Relaxed structures from a DFT study of the aqueous equilibrium [CeF4(H2O)4]⁻ ⇌ [CeF4(OH)(H2O)]²⁻ + 2 H2O + H⁺

They can include metastable forms and fragments. Learned potentials proposed many of the starting structures.

A dissolved species (1 Ce, 4 F, 4 H and 2 O atoms, charge -1, doublet), relaxed in B3LYP-D4 in a continuum of water:
11
pbc="F F F"
Ce -0.203 0.334 -0.937
F -0.385 -1.036 -2.699
F 1.899 1.145 -1.041
F -1.869 -0.36 0.533
F -1.288 2.129 -1.74
O -0.125 1.217 1.748
O 1.073 -1.711 0.282
H 1.761 -2.128 -0.262
H -0.964 0.709 1.703
H -0.392 2.142 1.863
H 0.493 -2.441 0.549

A dissolved species (1 Ce, 4 F, 2 H and 1 O atoms, charge -1, doublet), relaxed in B3LYP-D4 in a continuum of water:
8
pbc="F F F"
Ce -0.525 -0.594 -0.484
F -2.367 -1.124 -1.656
F 0.688 -2.47 -0.653
F -1.632 -0.401 1.482
F 0.15 0.925 -2.01
O 1.238 0.873 0.923
H 0.997 1.048 1.846
H 1.452 1.744 0.552

A dissolved species (1 Ce, 4 F, 4 H and 2 O atoms, charge -1, doublet), relaxed in B3LYP-D4 in a continuum of water:
11
pbc="F F F"
Ce 0.262 -1.068 0.478
F 0.715 -1.093 -1.765
F -0.548 0.428 2.026
F 2.144 -1.775 1.454
F -1.081 -2.852 0.622
O -1.978 0.473 -0.234
O 1.562 1.161 -0.491
H -1.771 0.834 0.653
H 1.447 0.735 -1.362
H -1.772 1.192 -0.852
H 1.019 1.965 -0.529

A dissolved species (1 Ce, 4 F, 2 H and 1 O atoms, charge -1, doublet), relaxed in B3LYP-D4 in a continuum of water:
8
pbc="F F F"
Ce 0.728 -0.342 -0.517
F 2.886 -0.65 -1.026
F -0.03 -2.425 -0.258
F 0.028 0.569 -2.449
F 1.046 0.712 1.486
O -1.507 0.851 0.556
H -0.944 1.024 1.334
H -2.208 0.261 0.874

A dissolved species (1 Ce, 4 F, 4 H and 2 O atoms, charge -1, doublet), relaxed in B3LYP-D4 in a continuum of water:
11
pbc="F F F"
Ce -0.101 -0.001 1.179
F 0.966 1.521 2.452
F -1.934 1.196 0.539
F -1.089 -1.185 2.824
F 1.656 -1.399 0.786
O 1.022 1.421 -0.853
O -0.938 -1.426 -0.96
H 0.4 1.698 -1.545
H -0.228 -1.833 -1.482
H 1.736 0.969 -1.33
H -1.488 -0.96 -1.609

A dissolved species (1 Ce, 4 F, 4 H and 2 O atoms, charge -1, doublet), relaxed in B3LYP-D4 in a continuum of water:
11
pbc="F F F"
Ce 0.661 0.15 -0.933
F 0.588 -0.977 -2.884
F 2.347 1.568 -1.415
F 1.858 -1.328 0.321
F -1.098 1.546 -1.337
O 0.343 1.229 1.529
O -1.351 -1.45 -0.088
H -0.528 1.606 1.727
H -2.19 -1.002 0.104
H -1.159 -1.97 0.708
H 0.528 0.628 2.267

A dissolved species (1 Ce, 4 F, 6 H and 3 O atoms, charge -1, doublet), relaxed in B3LYP-D4 in a continuum of water:
14
pbc="F F F"
Ce 0.146 -0.059 0.373
F -0.387 -1.523 -1.304
F 2.366 0.461 0.131
F -0.89 -0.966 2.15
F -0.465 2.091 0.946
O -0.126 0.996 -2.189
O 2.011 -1.997 1.103
O -2.593 0.91 -0.095
H -3.191 0.574 0.588
H 2.106 -2.116 2.06
H -0.252 0.049 -2.401
H 0.729 1.23 -2.582
H -2.077 1.62 0.349
H 2.624 -1.27 0.872

A dissolved species (1 Ce, 4 F, 2 H and 1 O atoms, charge -1, doublet), relaxed in B3LYP-D4 in a continuum of water:
8
pbc="F F F"
Ce -0.247 -0.87 0.26
F -0.882 -2.912 0.96
F -2.188 0.206 0.599
F 0.057 -1.374 -1.909
F 1.444 -0.668 1.749
O 0.743 1.503 -0.559
H 0.859 2.167 0.139
H 0.215 1.949 -1.24

A dissolved species (1 Ce, 4 F, 4 H and 2 O atoms, charge -1, doublet), relaxed in B3LYP-D4 in a continuum of water:
11
pbc="F F F"
Ce 0.343 0.98 0.476
F 1.335 1.144 -1.572
F 2.137 1.434 1.762
F -0.934 -0.015 2.083
F -0.634 3.008 0.548
O 1.199 -1.57 0.243
O -1.693 0.076 -1.059
H 0.627 -2.234 0.66
H -2.297 -0.538 -0.61
H -1.447 -0.376 -1.881
H 1.363 -1.91 -0.65

A dissolved species (1 Ce, 4 F, 4 H and 2 O atoms, charge -1, doublet), relaxed in B3LYP-D4 in a continuum of water:
11
pbc="F F F"
Ce -0.712 -0.75 -0.506
F -1.634 0.469 1.247
F 0.804 -0.554 -2.166
F -0.721 -2.933 0.015
F -2.552 -0.684 -1.794
O -0.299 2.011 -0.442
O 1.382 -0.671 1.184
H 1.763 0.214 1.297
H 0.604 2.266 -0.196
H 2.136 -1.238 0.955
H -0.771 1.869 0.406

A dissolved species (1 Ce, 4 F, 2 H and 1 O atoms, charge -1, doublet), relaxed in B3LYP-D4 in a continuum of water:
8
pbc="F F F"
Ce -0.487 -0.696 0.372
F 1.605 -1.133 1.106
F -1.768 0.441 1.817
F -1.258 -0.611 -1.748
F -1.227 -2.784 0.76
O 0.864 1.511 -0.428
H 0.486 1.945 -1.209
H 1.785 1.327 -0.671

A dissolved species with 12 outer waters (1 Ce, 4 F, 28 H and 14 O atoms, charge -1, doublet), relaxed in B3LYP-D4 in a continuum of water:
47
pbc="F F F"
Ce -0.506 -0.512 -0.079
F 0.028 -0.602 -2.295
F -1.095 0.177 2.114
F 1.522 -1.342 0.597
F -1.837 -2.346 -0.059
O -2.75 0.751 -0.713
O 0.278 1.981 -0.364
H -3.193 0.948 0.15
H -0.317 2.411 -1.025
H -2.49 1.612 -1.109
H 0.097 2.409 0.506
O -3.608 0.999 1.869
H -3.68 1.902 2.214
H -2.689 0.709 2.094
O -1.466 0.77 -3.987
H -0.852 0.238 -3.419
H -2.344 0.369 -3.803
O 2.685 2.248 2.429
H 2.892 2.226 1.467
H 1.723 2.446 2.461
O 3.032 1.996 -0.335
H 2.058 2.025 -0.49
H 3.384 2.774 -0.793
O -0.663 -6.445 0.718
H -1.027 -5.826 0.039
H 0.298 -6.374 0.622
O -1.693 -4.709 -1.167
H -2.587 -4.959 -1.443
H -1.785 -3.808 -0.76
O 5.307 -1.05 1.902
H 5.779 -0.207 1.828
H 4.426 -0.814 2.297
O -3.827 -0.405 -2.98
H -3.579 -0.025 -2.105
H -4.667 0.02 -3.209
O 2.791 -0.485 2.815
H 2.74 0.499 2.735
H 2.287 -0.816 2.036
O -0.082 2.59 2.29
H -0.684 3.226 2.703
H -0.518 1.701 2.357
O -1.574 2.779 -2.189
H -1.825 3.646 -2.541
H -1.534 2.15 -2.961
O 3.965 -1.746 -0.509
H 3.052 -1.614 -0.169
H 4.529 -1.516 0.261

A dissolved species with 12 outer waters (1 Ce, 4 F, 28 H and 14 O atoms, charge -1, doublet), relaxed in B3LYP-D4 in a continuum of water:
47
pbc="F F F"
Ce 1.821 -1.563 0.701
F 2.348 -2.22 -1.44
F 1.091 -0.45 2.639
F 3.796 -2.146 1.695
F 0.493 -3.389 1.054
O -0.034 -0.018 -0.272
O 3.108 0.602 0.047
H -0.108 0.776 0.307
H 3.924 0.633 0.595
H 0.013 0.29 -1.216
H 2.681 1.496 0.091
O 1.794 2.994 0.12
H 1.07 2.714 0.722
H 1.369 3.079 -0.767
O 5.324 0.011 1.629
H 4.822 -0.836 1.743
H 5.345 0.414 2.509
O -2.644 1.402 2.682
H -3.132 1.967 3.3
H -3.284 1.159 1.962
O -0.056 1.809 1.813
H -0.988 1.777 2.13
H 0.393 1.04 2.238
O -1.424 -1.049 3.45
H -1.892 -0.213 3.244
H -0.496 -0.875 3.174
O 1.887 -1.106 -3.741
H 2.695 -0.646 -4.014
H 2.113 -1.541 -2.873
O -2.497 -1.201 -0.441
H -1.607 -0.793 -0.301
H -2.425 -2.106 -0.046
O -2.455 -0.755 -3.148
H -3.238 -0.23 -3.375
H -2.562 -0.979 -2.19
O -0.059 0.592 -2.896
H -0.928 0.164 -3.092
H 0.64 -0.002 -3.273
O -2.092 -3.635 0.743
H -1.106 -3.59 0.862
H -2.243 -4.393 0.159
O -4.25 0.536 0.68
H -4.423 1.204 -0.001
H -3.64 -0.12 0.25
O 0.657 3.179 -2.401
H -0.13 3.745 -2.424
H 0.332 2.275 -2.633

A dissolved species with 12 outer waters (1 Ce, 4 F, 26 H and 13 O atoms, charge -1, doublet), relaxed in B3LYP-D4 in a continuum of water:
44
pbc="F F F"
Ce -1.749 -0.594 -0.032
F -3.382 -1.911 -0.902
F -0.491 -2.119 1.075
F -3.012 -0.006 1.893
F -0.431 -0.55 -1.903
O -0.13 1.3 0.849
H -0.465 1.511 1.755
H -0.313 2.097 0.293
O 2.587 1.121 0.319
H 2.947 0.221 0.486
H 1.66 1.115 0.649
O 3.489 -1.585 -2.33
H 2.932 -0.772 -2.434
H 4.307 -1.396 -2.814
O -2.857 1.535 -1.087
H -2.182 2.252 -1.069
H -3.548 1.8 -0.436
O -0.748 3.309 -0.912
H -0.142 3.301 -1.702
H -0.848 4.237 -0.654
O 0.879 3.062 -3.061
H 1.302 2.19 -2.841
H 1.611 3.697 -3.09
O 3.663 -1.464 0.394
H 4.578 -1.555 0.7
H 3.698 -1.564 -0.593
O 1.848 -3.231 1.557
H 0.97 -2.814 1.371
H 2.508 -2.631 1.142
O -1.362 1.517 3.289
H -1.783 2.371 3.469
H -2.067 0.964 2.865
O -3.652 -4.183 -2.214
H -4.595 -4.273 -2.412
H -3.577 -3.326 -1.725
O 1.86 0.634 -2.292
H 2.15 0.868 -1.375
H 0.986 0.176 -2.159
O 2.254 -3.361 4.257
H 2.33 -4.304 4.465
H 2.107 -3.331 3.277
O -4.669 1.853 0.987
H -4.105 1.175 1.436
H -4.558 2.662 1.509

A dissolved species with 12 outer waters (1 Ce, 4 F, 26 H and 13 O atoms, charge -1, doublet), relaxed in B3LYP-D4 in a continuum of water:
44
pbc="F F F"
Ce -2.052 -1.09 -0.599
F -3.291 -1.969 -2.298
F -0.152 -2.115 -1.253
F -3.274 -1.99 1.093
F -2.053 1.068 -1.431
O -0.541 -0.153 1.263
H -1.035 0.402 1.916
H 0.226 0.39 0.94
O -2.609 -1.611 3.647
H -2.893 -1.795 2.718
H -1.648 -1.827 3.647
O 1.971 -0.591 -1.689
H 1.196 -1.191 -1.552
H 1.778 -0.094 -2.524
O 4.432 -1.803 -1.631
H 3.544 -1.369 -1.644
H 4.821 -1.537 -0.785
O 0.184 -1.907 3.32
H 0.023 -1.41 2.488
H 0.572 -1.216 3.907
O -2.301 -1.573 -4.701
H -2.683 -1.79 -3.811
H -1.592 -2.22 -4.834
O -2.098 1.046 3.171
H -1.595 1.418 3.911
H -2.354 0.134 3.466
O 1.394 0.829 -3.96
H 1.701 1.745 -3.879
H 0.401 0.893 -3.998
O 1.252 0.248 4.736
H 0.511 0.826 4.974
H 1.725 0.726 4.01
O 2.667 1.446 2.716
H 2.897 2.374 2.872
H 2.267 1.426 1.813
O 1.52 1.271 0.242
H 0.976 1.952 -0.225
H 1.768 0.611 -0.456
O -0.226 2.953 -1.025
H -0.933 2.28 -1.193
H 0.069 3.23 -1.905
O -1.312 0.93 -4.035
H -1.638 0.044 -4.323
H -1.613 1.009 -3.101

A dissolved species with 12 outer waters (1 Ce, 4 F, 32 H and 16 O atoms, charge -1, doublet), relaxed in B3LYP-D4 in a continuum of water:
53
pbc="F F F"
Ce -0.473 -0.466 -0.244
F 0.062 0.149 -2.519
F -0.31 1.713 0.693
F 0.211 -1.47 1.745
F -1.759 -2.125 -1.145
O -2.642 1.031 -1.133
O 2.208 0.313 -0.016
H -2.756 1.768 -0.496
H 2.56 0.199 -0.927
H -2.417 1.446 -1.999
H 2.292 1.265 0.206
O 1.373 -2.331 -1.079
H 0.887 -3.024 -1.583
H 1.759 -2.759 -0.28
O -2.548 -0.728 1.353
H -3.41 -0.663 0.888
H -2.589 -0.089 2.105
O 2.649 1.388 3.454
H 3.109 0.628 3.037
H 2.472 1.996 2.702
O -0.065 -1.693 -4.485
H 0.806 -1.658 -4.908
H -0.026 -1.005 -3.779
O -0.386 -3.793 -2.65
H -1.01 -3.269 -2.088
H -0.229 -3.186 -3.408
O 1.971 2.815 1.153
H 2.063 3.723 0.831
H 1.026 2.548 0.999
O 2.703 -0.456 -2.64
H 1.813 -0.071 -2.796
H 2.461 -1.303 -2.206
O 2.244 -3.119 1.452
H 2.966 -2.483 1.639
H 1.439 -2.587 1.672
O 0.117 0.226 3.807
H 0.979 0.698 3.737
H 0.147 -0.431 3.071
O 3.764 -0.768 1.942
H 4.704 -0.662 1.729
H 3.275 -0.397 1.163
O -1.646 1.85 -3.559
H -1.276 2.745 -3.575
H -0.904 1.266 -3.26
O -2.593 2.828 1.073
H -1.65 2.531 0.955
H -2.58 3.793 1.002
O -2.453 1.144 3.392
H -1.493 0.977 3.552
H -2.499 1.886 2.755
O -4.752 -0.522 -0.386
H -4.107 0.082 -0.825
H -5.489 0.047 -0.119

A dissolved species with 12 outer waters (1 Ce, 4 F, 32 H and 16 O atoms, charge -1, doublet), relaxed in B3LYP-D4 in a continuum of water:
53
pbc="F F F"
Ce 0.224 -0.453 -0.148
F 0.207 0.481 -2.389
F 0.429 1.41 1.244
F 1.189 -1.501 1.703
F -1.106 -2.112 -1.16
O -1.971 1.052 -0.957
O 2.601 0.706 -0.576
H -2.15 1.915 -0.515
H 3.059 0.23 -1.309
H -1.525 1.256 -1.797
H 2.38 1.577 -0.962
O 1.921 -2.34 -1.093
H 1.441 -2.831 -1.801
H 2.144 -2.992 -0.389
O -1.893 -0.751 1.502
H -2.193 0.108 1.89
H -2.617 -1.005 0.889
O -2.749 1.64 2.575
H -2.674 2.327 1.869
H -3.673 1.659 2.866
O 0.715 -0.917 4.27
H 0.954 -1.137 3.338
H 0.38 0.008 4.208
O -0.202 1.677 3.789
H 0.124 1.616 2.857
H -1.171 1.686 3.656
O 0.285 -3.193 -3.154
H -0.364 -2.802 -2.521
H 0.601 -2.433 -3.69
O -1.737 -2.236 3.896
H -1.893 -1.809 3.026
H -0.879 -1.839 4.169
O 0.307 3.85 0.295
H 0.636 3.685 -0.615
H 0.421 2.964 0.723
O 3.684 -0.896 -2.608
H 3.049 -0.779 -3.347
H 3.225 -1.565 -2.05
O 1.391 -0.846 -4.279
H 1.203 -0.47 -5.152
H 0.904 -0.276 -3.624
O 1.379 2.825 -2.073
H 0.898 1.998 -2.329
H 1.759 3.182 -2.889
O 2.349 -3.792 1.207
H 1.949 -2.952 1.549
H 3.267 -3.785 1.516
O -3.573 -1.248 -0.744
H -3.304 -0.323 -0.919
H -2.75 -1.733 -0.993
O -2.333 3.368 0.469
H -2.916 4.093 0.196
H -1.399 3.702 0.379

A dissolved species (1 Ce, 4 F, 1 H and 1 O atoms, charge -2, doublet), relaxed in B3LYP-D4 in a continuum of water:
7
pbc="F F F"
Ce 0.265 -0.099 -0.345
F -1.89 -0.083 -1.181
F 0.857 1.372 -2.003
F 2.404 0.032 0.514
F 0.432 -2.346 -0.652
O -0.556 0.534 1.759
H -1.51 0.591 1.91

A dissolved species (1 Ce, 4 F, 1 H and 1 O atoms, charge -2, doublet), relaxed in B3LYP-D4 in a continuum of water:
7
pbc="F F F"
Ce 0.241 -0.346 -0.117
F -0.162 0.825 -2.066
F 0.65 -1.392 1.903
F -0.924 -2.141 -0.892
F 2.488 -0.26 -0.544
O -0.926 1.296 1.093
H -1.367 2.018 0.623

A dissolved species (1 Ce, 4 F, 1 H and 1 O atoms, charge -2, doublet), relaxed in B3LYP-D4 in a continuum of water:
7
pbc="F F F"
Ce 0.382 -0.158 -0.173
F 1.817 1.644 -0.367
F -0.885 -2.081 0.015
F 0.232 -0.312 -2.447
F 1.897 -1.104 1.27
O -1.28 1.184 0.766
H -2.163 0.827 0.936
